Relaxed surfaces of HgSSb2 (R3m)

Miller indices refer to the conventional cell with roughly a = 4.3 Å, c = 24.4 Å. A slab's termination, or an adsorbate's site, needn't be the most stable one. Unless it was free, the lattice is the bulk crystal's, which may come from another functional.

A (0001) slab (4 Hg, 4 S and 8 Sb atoms), relaxed in r2SCAN+rVV10 with the first 8 atoms held:
16
Lattice="4.1531 0 0 0 7.1933 0 0 0 27.3419" pbc="T T F"
Sb 0 0 10.656
Sb 2.077 3.597 10.656
Sb 0 2.398 12.23
Sb 2.077 5.994 12.23
Hg 0 2.398 15.112
Hg 2.077 5.994 15.112
S 0 0 15.959
S 2.077 3.597 15.959
S 2.598 1.15 6.848
Hg 1.131 2.927 7.312
Hg 1.152 6.55 7.306
S 3.834 4.749 7.694
Sb 0.001 2.389 18.807
Sb 2.078 5.989 18.808
Sb 2.078 1.192 20.389
Sb 0.002 4.787 20.386
